Relaxed point defects in V2N (P-31m)

Each is one defect in a periodic cell, named by the atoms that it adds and removes. Nearby atoms may have rearranged, and its site needn't be the most stable one. Unless it was free, the lattice is the bulk crystal's, which may come from another functional.

Y in place of one V atom (N24V47Y), relaxed in r2SCAN:
72
Lattice="-9.748 0 0 4.874 -8.442 0 -2.437 4.221 9.0376" pbc="T T T"
N -4.882 0.001 0.008
V 4.001 -6.974 1.047
V -0.875 -1.467 1.046
Y -8.098 0.001 1.046
V -0.754 -6.979 1.125
V 1.627 -5.637 1.12
V -5.656 -4.224 1.109
V -0.781 -4.217 1.107
V -3.247 -2.805 1.12
V -5.627 -1.46 1.127
V -3.238 0 1.117
V -3.228 -5.558 1.187
V 1.645 -2.881 1.186
N 2.444 -7.04 2.261
N -4.873 -5.649 2.263
N 0.031 -5.608 2.283
N -4.841 -2.836 2.285
N -0.001 -2.79 2.261
N -2.429 -1.402 2.262
N -2.351 -6.934 2.366
N -7.227 -1.507 2.364
V -6.478 -5.654 3.403
V -4.056 -4.226 3.408
V 0.816 -4.216 3.4
V -1.602 -2.787 3.407
V -4.025 -1.421 3.423
V -6.47 -0.001 3.423
V -1.608 0.001 3.391
V -4.028 1.418 3.426
V -1.555 -5.602 3.455
V -6.434 -2.841 3.451
V -8.89 -1.463 3.474
V -8.886 1.467 3.473
N -2.434 -4.201 4.528
N 2.434 -4.242 4.525
N -9.736 0.002 4.518
N -4.863 -0.001 4.529
V 1.593 -5.653 5.606
V -3.259 -5.636 5.626
V -5.677 -4.235 5.623
V -0.806 -4.208 5.634
V -3.261 -2.794 5.625
V 1.595 -2.801 5.608
V -5.705 -1.424 5.623
V -0.843 -1.405 5.627
V -3.244 -0.012 5.634
V -5.717 1.418 5.627
V -0.833 1.411 5.625
V -8.12 0.013 5.65
N -4.889 -2.815 6.757
N -0.027 -2.788 6.757
N -7.336 -1.395 6.759
N -2.456 -1.404 6.793
N -7.328 1.408 6.796
N -2.465 1.39 6.758
N -9.762 2.804 6.761
N -4.903 2.797 6.754
V -3.993 -4.222 7.814
V -6.552 -2.805 7.834
V -1.681 2.801 7.834
V 0.709 -4.22 7.87
V -1.624 -2.782 7.937
V 0.792 -1.403 7.914
V -6.539 -0.01 7.946
V -1.667 0.008 7.945
V -4.084 1.402 7.912
V -6.495 2.783 7.938
V -4.08 -1.459 7.954
V -8.952 1.455 7.955
N 2.27 -4.221 8.901
N -4.875 -0.002 9.034
N -0.002 0.001 9.035

One V vacancy (N24V47), relaxed in r2SCAN:
71
Lattice="-9.748 0 0 4.874 -8.442 0 -2.437 4.221 9.0376" pbc="T T T"
N -2.438 -4.219 0.001
N 2.435 -4.223 0.003
N -9.742 -0.001 0.016
N -4.948 0.001 0.029
V -0.861 -6.988 1.143
V 4.048 -7.044 1.089
V -3.248 -5.669 1.107
V 1.622 -5.639 1.115
V -5.657 -4.238 1.103
V -0.782 -4.203 1.099
V -8.121 -2.77 1.107
V -3.253 -2.8 1.112
V -5.736 -1.45 1.143
V -0.826 -1.4 1.09
V -3.264 0.001 1.105
N -4.864 -5.66 2.246
N 0.011 -2.784 2.247
N -2.441 -7.027 2.265
N 2.433 -7.042 2.255
N 0.006 -5.617 2.26
N -4.869 -2.823 2.259
N -7.315 -1.413 2.265
N -2.442 -1.4 2.255
V -6.483 -5.651 3.396
V -1.587 -5.624 3.42
V -4.079 -4.23 3.403
V 0.798 -4.211 3.406
V -6.467 -2.818 3.419
V -1.607 -2.792 3.397
V -8.874 -1.434 3.419
V -4.051 -1.424 3.414
V -6.523 0 3.356
V -1.626 0 3.399
V -8.873 1.432 3.419
V -4.052 1.422 3.414
N -2.434 -4.213 4.513
N 2.438 -4.229 4.518
N -9.73 -0.001 4.511
N -4.889 0 4.512
V -3.254 -5.638 5.624
V 1.615 -5.646 5.632
V -5.669 -4.23 5.62
V -0.795 -4.213 5.63
V -3.255 -2.797 5.623
V 1.615 -2.801 5.633
V -5.7 -1.428 5.619
V -0.821 -1.419 5.624
V -8.107 -0.006 5.647
V -3.239 0.006 5.631
V -10.563 1.417 5.63
V -5.707 1.43 5.614
N -4.886 -2.808 6.768
N -0.011 -2.808 6.781
N -7.307 -1.429 6.798
N -2.44 -1.403 6.773
N -7.314 1.407 6.781
N -2.434 1.423 6.79
N -9.758 2.804 6.774
N -4.887 2.811 6.775
V -4.025 -4.22 7.821
V 0.759 -4.223 7.924
V -1.633 -2.791 7.941
V -4.062 -1.42 7.926
V 0.823 -1.435 7.936
V -6.52 -0.001 7.933
V -1.643 0 7.929
V -8.936 1.421 7.932
V -4.051 1.431 7.928
V -6.505 2.792 7.943
V -6.481 -2.83 7.978
V -11.358 2.826 7.976

One N vacancy (N23V48), relaxed in r2SCAN:
71
Lattice="-9.748 0 0 4.874 -8.442 0 -2.437 4.221 9.0376" pbc="T T T"
N -4.87 -8.434 0.001
N -2.446 -4.221 0.001
N 2.44 -4.229 0.001
N -4.873 0 0.003
V -5.679 -7.021 1.128
V -0.826 -7.021 1.11
V 1.622 -5.651 1.11
V -3.264 -5.627 1.13
V -5.679 -4.231 1.127
V -0.802 -4.223 1.113
V -8.129 -2.802 1.111
V -3.269 -2.8 1.11
V -5.691 -1.425 1.111
V -0.82 -1.417 1.111
V -8.101 0.01 1.109
V -3.231 0.006 1.111
N -2.448 -7.028 2.259
N 2.449 -7.028 2.259
N 0 -5.627 2.259
N -4.874 -2.827 2.259
N 0 -2.814 2.259
N -7.312 -1.408 2.259
N -2.436 -1.407 2.259
V -1.622 -5.652 3.409
V -6.483 -5.629 3.391
V -4.069 -4.234 3.388
V 0.8 -4.223 3.408
V -6.479 -2.8 3.41
V -1.621 -2.804 3.406
V -8.928 -1.418 3.407
V -4.057 -1.426 3.409
V -6.516 0.005 3.408
V -1.646 0.01 3.409
V -8.94 1.418 3.392
V -4.047 1.42 3.408
N -7.302 -4.221 4.518
N -2.442 -4.229 4.518
N -4.874 0.001 4.516
N -0.006 0.007 4.518
V -3.26 -5.645 5.631
V 1.623 -5.643 5.626
V -5.668 -4.222 5.635
V -0.791 -4.225 5.624
V -8.131 -2.794 5.622
V -3.262 -2.803 5.621
V -5.693 -1.421 5.626
V -0.826 -1.422 5.628
V -8.109 0.006 5.62
V -3.234 0.003 5.631
V -5.694 1.42 5.631
V -0.823 1.422 5.634
N -4.875 -2.815 6.778
N 0.001 -2.814 6.776
N -7.313 -1.404 6.772
N -2.442 -1.41 6.778
N -7.312 1.406 6.778
N -2.436 1.408 6.78
N -9.747 2.811 6.784
N -4.869 2.817 6.778
V -4.077 -4.219 7.93
V 0.799 -4.215 7.931
V -6.491 -2.798 7.921
V -1.615 -2.802 7.925
V -4.059 -1.424 7.935
V 0.82 -1.423 7.922
V -6.519 -0.001 7.925
V -1.645 -0.004 7.929
V -8.923 1.417 7.937
V -4.055 1.427 7.932
V -11.359 2.798 7.934
V -6.491 2.801 7.926
